Relaxed structures from a DFT study of these cases:
- the reaction Si(tfac)3* + Htfac(g) → Si(tfac)4* + H* (on O) (tfac = trifluoroacetylacetonate) at a top Si atom (originally bonded to 4 O) on amorphous SiO2 with 1.4 free OH per nm²
- the reaction Si(tfac)4* + 4 H* (on O) → Si vacancy holding 4 H + Si(tfac)4(g) (tfac = trifluoroacetylacetonate) at a top Si atom (originally bonded to 4 O) on amorphous SiO2 with 1.4 free OH per nm²
- the reaction Si* + 4 Htfac(g) → Si vacancy holding 4 H + Si(tfac)4(g) (tfac = trifluoroacetylacetonate) at a top Si atom (originally bonded to 4 O) on amorphous SiO2 with 1.4 free OH per nm²
- a top Si atom (originally bonded to 4 O) carrying 3 tfac (the surface has 3 H on its O atoms; tfac = trifluoroacetylacetonate) on amorphous SiO2 with 1.4 free OH per nm²
- a top Si atom (originally bonded to 4 O) carrying 4 tfac (the surface has 4 H on its O atoms; tfac = trifluoroacetylacetonate) on amorphous SiO2 with 1.4 free OH per nm²

They can include metastable forms and reference structures, such as a clean host or a free molecule. Learned potentials proposed many of the starting structures, and made any amorphous part.

A slab (C20F12H28O66Si29), relaxed in r2SCAN+rVV10 with the first 34 atoms held:
155
Lattice="12.0481 0 0 -0.1842 12.0409 0 0 0 30" pbc="T T F"
H 6.495 8.504 6
H 1.397 2.37 6.221
H 5.891 4.253 6.189
H 11.44 11.547 6.236
O 0.269 11.591 6.618
O 0.771 2.226 6.933
O 8.161 3.645 7.092
H 10.633 4.226 7.212
Si 6.606 3.958 7.436
Si 6.571 8.685 7.449
Si 0.771 0.764 7.654
O 7.192 10.182 7.744
H 2.94 4.14 7.884
Si 9.444 3.98 8.027
O 5.941 2.668 8.148
O 7.549 7.546 8.092
O 5.076 8.57 8.086
O 2.237 0.405 8.21
O 6.488 5.182 8.481
O 9.145 0.083 8.704
O 11.695 0.874 8.784
O 9.067 5.368 8.81
O 3.884 10.753 8.875
O 9.703 2.679 8.951
Si 7.654 6.183 8.968
Si 7.948 10.878 9.001
Si 3.326 0.06 9.346
Si 10.2 1.178 9.301
Si 4.285 9.267 9.312
O 8.806 9.659 9.647
O 2.968 8.441 9.835
O 6.863 11.426 10.101
O 5.329 9.28 10.562
O 2.308 11.819 10.685
Si 3.046 4.286 9.379
O 4.467 1.139 9.635
Si 5.368 2.455 9.622
O 3.091 5.877 9.567
O 4.425 3.693 10.031
O 1.826 3.644 10.246
O 6.707 2.316 10.518
O 7.346 6.412 10.54
Si 2.902 7.049 10.637
O 10.335 1.05 10.883
Si 9.128 9.448 11.255
O 1.493 6.914 11.381
O 9.075 3.183 11.63
O 10.565 10.052 11.645
O 11.748 3.149 11.679
O 4.175 7.082 11.66
Si 7.044 11.514 11.702
Si 7.661 2.446 11.783
Si 1.3 3.339 11.762
O 9.023 7.905 11.77
Si 10.431 2.289 11.94
Si 5.055 8.433 11.945
Si 7.681 6.991 12.016
O 7.987 10.275 12.074
Si 1.973 0.291 12.151
O 8.109 0.843 12.205
O 1.99 1.936 12.253
O 6.488 7.982 12.503
O 0.269 11.847 12.454
O 11.362 6.001 12.642
O 5.725 11.755 12.593
O 1.553 4.661 12.718
Si 0.911 6.192 12.72
H 10.774 6.764 12.668
O 4.213 9.365 12.924
O 6.782 3.007 12.974
Si 11.227 10.753 12.967
O 7.789 5.841 13.151
O 2.79 11.65 13.226
O 10.316 1.622 13.374
H 4.964 5.734 13.491
O 0.005 9.579 13.718
Si 9.072 0.592 13.915
O 1.333 7.206 13.934
O 9.977 11.332 13.881
Si 3.529 10.402 13.955
O 5.381 5.988 14.319
Si 5.946 11.97 14.251
O 7.543 11.626 14.417
Si 7.024 2.628 14.554
Si 6.95 5.623 14.581
Si 1.043 8.687 14.591
O 5.892 1.457 14.793
O 8.448 1.894 14.784
H 9.117 9.424 14.844
O 2.441 9.514 14.763
O 4.765 11.02 14.852
O 9.343 8.496 14.998
O 6.974 4.092 15.204
H 8.192 7.286 15.488
H 10.174 8.516 15.495
O 7.555 6.574 15.712
H 3.692 5.58 15.832
F 1.955 0.194 15.922
H 2.05 4.879 15.915
F 11.171 5.55 15.851
H 5.14 7.975 15.942
O 0.281 8.517 16.006
H 2.015 2.631 16.285
C 2.953 5.102 16.478
H 0.438 7.76 16.579
H 6.314 9.142 16.619
C 5.47 8.491 16.841
C 2.908 2.647 16.894
C 3.532 3.86 17.068
C 2.367 0.226 17.212
C 11.221 5.302 17.177
H 4.655 9.127 17.205
F 11.92 4.166 17.343
H 2.724 5.818 17.272
H 8.045 1.705 17.359
H 9.762 3.181 17.352
C 3.315 1.423 17.504
H 6.343 2.268 17.496
F 2.763 11.097 17.476
O 4.665 3.934 17.719
C 9.161 4.01 17.697
F -0.073 6.295 17.72
C 9.792 5.28 17.797
C 7.348 2.332 17.911
O 5.225 6.379 17.852
C 5.819 7.513 17.902
F 1.258 0.318 17.973
C 7.839 3.738 17.969
O 4.245 1.209 18.271
O 7.017 4.7 18.275
O 9.394 6.339 18.257
H 7.269 1.942 18.927
Si 5.434 4.946 18.89
C 6.685 7.854 18.948
H 7.229 8.783 18.921
O 3.833 5.376 19.605
H 1.278 5.708 19.562
O 5.593 3.527 19.994
C 6.794 7.022 20.031
C 2.979 4.585 20.15
O 6.185 5.906 20.201
C 1.647 5.174 20.438
C 4.612 2.86 20.461
C 3.298 3.278 20.515
F 6.032 0.953 20.596
H 0.926 4.423 20.75
H 2.546 2.634 20.943
F 8.335 8.534 21.022
C 5.01 1.57 21.181
H 1.759 5.914 21.236
C 7.658 7.4 21.228
F 3.987 0.717 21.268
F 8.536 6.429 21.495
F 6.887 7.57 22.315
F 5.389 1.887 22.436

A slab (C20F12H28O66Si29), relaxed in r2SCAN+rVV10 with the first 34 atoms held:
155
Lattice="12.0481 0 0 -0.1842 12.0409 0 0 0 30" pbc="T T F"
H 6.495 8.504 6
H 1.397 2.37 6.221
H 5.891 4.253 6.189
H 11.44 11.547 6.236
O 0.269 11.591 6.618
O 0.771 2.226 6.933
O 8.161 3.645 7.092
H 10.633 4.226 7.212
Si 6.606 3.958 7.436
Si 6.571 8.685 7.449
Si 0.771 0.764 7.654
O 7.192 10.182 7.744
H 2.94 4.14 7.884
Si 9.444 3.98 8.027
O 5.941 2.668 8.148
O 7.549 7.546 8.092
O 5.076 8.57 8.086
O 2.237 0.405 8.21
O 6.488 5.182 8.481
O 9.145 0.083 8.704
O 11.695 0.874 8.784
O 9.067 5.368 8.81
O 3.884 10.753 8.875
O 9.703 2.679 8.951
Si 7.654 6.183 8.968
Si 7.948 10.878 9.001
Si 3.326 0.06 9.346
Si 10.2 1.178 9.301
Si 4.285 9.267 9.312
O 8.806 9.659 9.647
O 2.968 8.441 9.835
O 6.863 11.426 10.101
O 5.329 9.28 10.562
O 2.308 11.819 10.685
Si 3.041 4.286 9.376
O 4.466 1.138 9.63
Si 5.362 2.455 9.62
O 3.094 5.879 9.558
O 4.418 3.692 10.027
O 1.813 3.658 10.237
O 6.695 2.303 10.52
O 7.326 6.426 10.533
Si 2.891 7.046 10.626
O 10.335 1.051 10.887
Si 9.116 9.437 11.265
O 1.484 6.929 11.364
O 9.055 3.188 11.598
O 11.724 3.166 11.658
Si 1.276 3.349 11.749
O 4.159 7.083 11.661
O 10.549 10.027 11.694
Si 7.04 11.511 11.701
Si 7.656 2.433 11.777
O 8.999 7.892 11.776
Si 10.413 2.306 11.931
Si 5.039 8.44 11.936
Si 7.656 6.979 12.019
O 7.962 10.258 12.075
Si 1.963 0.291 12.151
O 8.112 0.833 12.211
O 1.943 1.932 12.22
O 11.325 5.995 12.513
O 6.444 7.947 12.525
O 0.286 11.781 12.493
H 10.729 6.752 12.551
O 5.718 11.755 12.587
O 1.517 4.674 12.703
Si 0.863 6.2 12.68
O 4.184 9.376 12.893
O 6.793 2.964 12.985
H 4.801 5.836 13.023
Si 11.203 10.732 13.024
O 7.733 5.808 13.134
O 2.822 11.704 13.224
O 10.274 1.676 13.38
O 5.143 5.274 13.728
Si 9.06 0.617 13.926
O 1.227 7.213 13.912
O -0.101 9.557 13.857
Si 3.518 10.42 13.929
O 9.962 11.377 13.893
Si 5.929 11.954 14.246
Si 6.624 5.484 14.35
O 7.528 11.613 14.42
Si 6.985 2.606 14.568
Si 1.028 8.68 14.643
O 2.406 9.553 14.702
H 8.187 9.688 14.705
O 5.86 1.429 14.806
O 8.412 1.881 14.84
O 8.348 8.739 14.827
O 4.774 10.975 14.841
F 1.94 1.977 15.101
F 10.416 6.895 15.113
O 6.874 4.081 15.199
F 10.286 4.737 15.185
H 7.265 7.463 15.185
O 6.728 6.674 15.423
H 2.866 6.465 15.511
H 2.512 4.223 15.58
H 8.938 8.639 15.587
C 10.407 5.834 15.935
H 4.495 7.01 16.001
O 0.635 8.478 16.188
C 3.571 6.536 16.334
F 2.881 0.486 16.355
C 2.346 1.712 16.356
C 3.207 4.073 16.394
F 11.646 5.782 16.514
H 0.257 7.644 16.475
H 6.425 9.01 16.55
C 3.331 2.763 16.933
C 3.874 5.182 16.868
C 9.31 5.996 17.03
F 1.239 1.669 17.13
H 9.346 3.869 17.134
H 3.151 7.169 17.119
O 8.987 7.148 17.302
C 8.853 4.748 17.524
C 6.372 9.462 17.54
H 5.437 10.032 17.581
H 7.209 10.139 17.696
O 4.799 5.047 17.783
O 4.044 2.367 17.853
H 7.926 2.417 18
H 6.24 2.991 18.125
C 7.719 4.521 18.268
O 5.525 7.428 18.333
C 7.26 3.121 18.496
C 6.326 8.394 18.566
F 1.241 6.997 18.745
O 7.039 5.515 18.769
Si 5.4 5.861 19.172
H 7.238 2.908 19.566
O 3.723 6.372 19.618
F 0.396 5.317 19.82
C 2.76 5.548 19.829
C 1.386 6.215 19.822
C 7.05 8.486 19.767
H 7.746 9.293 19.922
H 4.71 1.678 20.062
C 2.886 4.213 20.114
O 5.229 4.36 20.139
H 2.01 3.603 20.266
C 4.168 3.677 20.333
O 5.981 6.594 20.704
C 6.78 7.596 20.771
C 4.36 2.312 20.881
F 1.247 6.987 20.91
H 3.436 1.895 21.273
H 5.13 2.334 21.652
C 7.418 7.74 22.148
F 8.244 8.791 22.212
F 8.121 6.641 22.446
F 6.475 7.895 23.087

A slab (C20F12H28O66Si29), relaxed in r2SCAN+rVV10 with the first 34 atoms held:
155
Lattice="12.0481 0 0 -0.1842 12.0409 0 0 0 30" pbc="T T F"
H 6.495 8.504 6
H 1.397 2.37 6.221
H 5.891 4.253 6.189
H 11.44 11.547 6.236
O 0.269 11.591 6.618
O 0.771 2.226 6.933
O 8.161 3.645 7.092
H 10.633 4.226 7.212
Si 6.606 3.958 7.436
Si 6.571 8.685 7.449
Si 0.771 0.764 7.654
O 7.192 10.182 7.744
H 2.94 4.14 7.884
Si 9.444 3.98 8.027
O 5.941 2.668 8.148
O 7.549 7.546 8.092
O 5.076 8.57 8.086
O 2.237 0.405 8.21
O 6.488 5.182 8.481
O 9.145 0.083 8.704
O 11.695 0.874 8.784
O 9.067 5.368 8.81
O 3.884 10.753 8.875
O 9.703 2.679 8.951
Si 7.654 6.183 8.968
Si 7.948 10.878 9.001
Si 3.326 0.06 9.346
Si 10.2 1.178 9.301
Si 4.285 9.267 9.312
O 8.806 9.659 9.647
O 2.968 8.441 9.835
O 6.863 11.426 10.101
O 5.329 9.28 10.562
O 2.308 11.819 10.685
Si 2.908 4.28 9.38
Si 5.319 2.52 9.623
O 2.987 5.871 9.588
O 4.49 1.137 9.653
O 4.273 3.676 10.005
O 1.667 3.637 10.247
O 7.354 6.458 10.535
O 6.604 2.721 10.569
Si 2.874 7.058 10.65
O 10.415 1.052 10.895
Si 9.192 9.506 11.249
O 1.471 6.931 11.416
O 9.149 3.24 11.649
O 10.702 9.971 11.59
Si 7.676 2.567 11.744
O 4.15 7.119 11.669
Si 7.145 11.631 11.667
O 8.049 1.005 11.816
Si 1.277 3.309 11.811
O 9.017 7.98 11.801
Si 5.049 8.451 11.938
Si 10.359 2.199 12.045
O 11.747 3.019 12.008
Si 7.687 7.049 11.995
O 8.142 10.43 12.085
Si 2.069 0.295 12.171
O 2.06 1.933 12.251
O 6.476 8.003 12.533
O 0.398 11.778 12.523
O 1.635 4.639 12.718
O 5.876 11.796 12.658
Si 1.066 6.191 12.811
H 10.949 6.811 12.777
O 11.51 6.049 12.95
Si 11.449 10.557 12.922
O 4.303 9.419 12.956
O 6.994 3.059 13.082
O 7.819 5.916 13.127
O 2.941 11.73 13.251
O 10.037 1.523 13.49
O 0.276 9.36 13.57
O 10.287 11.054 13.945
O 1.698 7.169 13.961
Si 3.701 10.494 13.991
Si 6.289 0.084 14.264
Si 9.555 0.273 14.442
O 7.737 11.947 14.467
Si 1.322 8.637 14.603
Si 6.843 2.928 14.675
H 11.543 3.565 14.732
Si 7.458 5.704 14.723
H 6.526 7.714 14.68
O 5.92 1.579 14.824
O 2.615 9.623 14.828
H 0.225 1.946 14.95
O 4.958 11.109 14.876
H 1.251 3.39 14.977
O 6.404 4.466 15.016
C 0.267 2.997 15.244
O 6.858 7.084 15.328
O 8.811 5.227 15.463
O 8.176 2.62 15.558
H 8.677 3.445 15.736
H 3.76 6.255 15.7
H 9.481 5.854 15.821
O 10.012 0.541 15.973
H 11.922 7.915 16.142
O 0.687 8.456 16.066
H 9.451 1.195 16.41
O 10.305 7.208 16.43
H 10.484 9.734 16.532
O 1.644 5.25 16.611
C 0.121 3.116 16.705
C 3.595 6.61 16.714
H 3.581 7.703 16.737
H 1.763 1.782 17.145
O 11.214 3.838 17.138
H 8.789 9.833 17.071
C 9.63 7.885 17.22
C 2.302 6.057 17.251
C 9.764 9.375 17.261
H 4.426 6.292 17.351
C 1.017 2.437 17.566
C 8.67 7.306 18.141
O 9.407 5.043 18.174
H 10.065 9.693 18.262
C 8.64 6.021 18.561
C 1.918 6.539 18.584
H 7.942 7.98 18.575
F 8.444 0.5 18.703
O 11.706 5.787 18.668
Si 10.835 4.324 18.798
C 0.997 2.691 18.901
O 9.961 2.704 18.882
H 2.642 7.145 19.111
F 2.811 1.195 19.227
F 6.347 6.111 19.203
C 0.721 6.364 19.179
F 10.262 11.984 19.321
O 0.187 3.486 19.519
C 7.551 5.646 19.574
C 9.338 0.605 19.69
F 7.45 4.319 19.716
C 1.996 2.049 19.851
C 9.7 2.065 19.952
F 2.747 2.986 20.446
O 10.341 4.703 20.484
C 0.487 6.969 20.559
F 11.322 7.541 20.637
F 8.838 0.001 20.774
F 1.345 1.375 20.815
F 7.804 6.162 20.798
F 1.392 7.901 20.886
C 9.748 2.558 21.236
C 10.029 3.915 21.44
F 0.542 6.021 21.523
H 9.494 1.924 22.069
H 9.514 5.52 22.716
C 9.969 4.532 22.788
H 10.995 4.679 23.138
H 9.434 3.909 23.501

A molecule (C20F12H16O8Si), relaxed in r2SCAN+rVV10:
57
C20F12H16O8Si
Si 0.122 -0.082 0.725
O -3.282 1.903 0.733
C -2.994 2.758 -0.089
C -4.135 3.695 -0.578
F -4.264 3.645 -1.921
F -3.874 4.979 -0.254
F -5.308 3.369 -0.043
C -1.73 3.04 -0.698
C -0.561 2.384 -0.419
C 0.704 2.714 -1.136
O -0.518 1.487 0.538
H -1.701 3.825 -1.441
H 0.542 3.494 -1.876
H 1.111 1.824 -1.62
H 1.452 3.047 -0.413
O 0.302 0.221 2.478
C -0.665 0.37 3.312
C -0.187 0.898 4.658
F 0.711 0.059 5.195
F -1.193 1.042 5.529
F 0.405 2.09 4.508
C -1.982 0.079 3.091
C -2.359 -0.522 1.874
C -3.746 -0.974 1.627
O -1.518 -0.738 0.942
H -2.716 0.251 3.86
H -4.259 -0.146 1.127
H -4.271 -1.195 2.554
H -3.747 -1.832 0.958
O 0.69 -1.765 1.008
C 1.852 -2.229 0.724
C 1.914 -3.749 0.833
F 3.143 -4.22 0.579
F 1.069 -4.31 -0.041
F 1.563 -4.145 2.061
C 2.957 -1.5 0.377
C 2.886 -0.094 0.365
C 4.087 0.741 0.122
O 1.804 0.535 0.601
H 3.89 -1.995 0.163
H 5.008 0.175 0.239
H 4.078 1.601 0.79
H 4.026 1.105 -0.907
O 0.075 -0.384 -0.982
C -0.087 -1.319 -1.872
C -1.427 -2.061 -1.821
F -1.486 -2.901 -0.775
F -2.443 -1.193 -1.714
F -1.642 -2.795 -2.925
C 0.785 -1.618 -2.865
C 2.072 -0.969 -3.087
C 2.823 -1.435 -4.31
O 2.541 -0.103 -2.356
H 0.484 -2.374 -3.576
H 3.018 -2.508 -4.244
H 3.761 -0.894 -4.401
H 2.218 -1.281 -5.206

A molecule (C20F12H16O8Si), relaxed in r2SCAN+rVV10:
57
C20F12H16O8Si
Si 0.306 -0.087 -0.242
O 1.359 1.105 -1.075
C 1.166 1.583 -2.251
C 2.114 2.734 -2.572
F 1.959 3.174 -3.829
F 1.893 3.763 -1.745
F 3.387 2.348 -2.423
C 0.247 1.15 -3.167
C -0.579 0.048 -2.865
C -1.52 -0.504 -3.869
O -0.541 -0.547 -1.742
H 0.176 1.627 -4.13
H -2.49 -0.032 -3.686
H -1.629 -1.577 -3.726
H -1.208 -0.274 -4.885
O 0.527 -3.881 0.884
C -0.23 -3.841 1.843
C -0.292 -5.097 2.756
F -1.56 -5.523 2.928
F 0.416 -6.107 2.26
F 0.198 -4.812 3.983
C -1.063 -2.77 2.29
C -1.187 -1.554 1.666
C -2.045 -0.48 2.242
O -0.581 -1.328 0.532
H -1.636 -2.93 3.192
H -2.727 -0.1 1.48
H -1.421 0.359 2.555
H -2.606 -0.845 3.099
O -0.846 1.165 0.078
C -0.925 2.464 0.188
C -0.101 3.091 1.319
F 1.211 3.052 1.058
F -0.424 4.377 1.531
F -0.308 2.436 2.476
C -1.728 3.27 -0.546
C -2.605 2.843 -1.633
C -3.537 3.908 -2.158
O -2.607 1.716 -2.111
H -1.755 4.315 -0.275
H -2.959 4.756 -2.536
H -4.166 4.293 -1.352
H -4.158 3.503 -2.952
O 1.184 0.278 1.255
C 1.96 -0.536 1.881
C 2.22 -0.089 3.312
F 2.759 1.135 3.332
F 1.066 -0.041 3.995
F 3.048 -0.92 3.957
C 2.527 -1.668 1.368
C 2.323 -1.994 0.01
C 3.053 -3.118 -0.623
O 1.543 -1.321 -0.738
H 3.169 -2.281 1.978
H 4.029 -3.271 -0.166
H 3.145 -2.952 -1.694
H 2.453 -4.018 -0.457
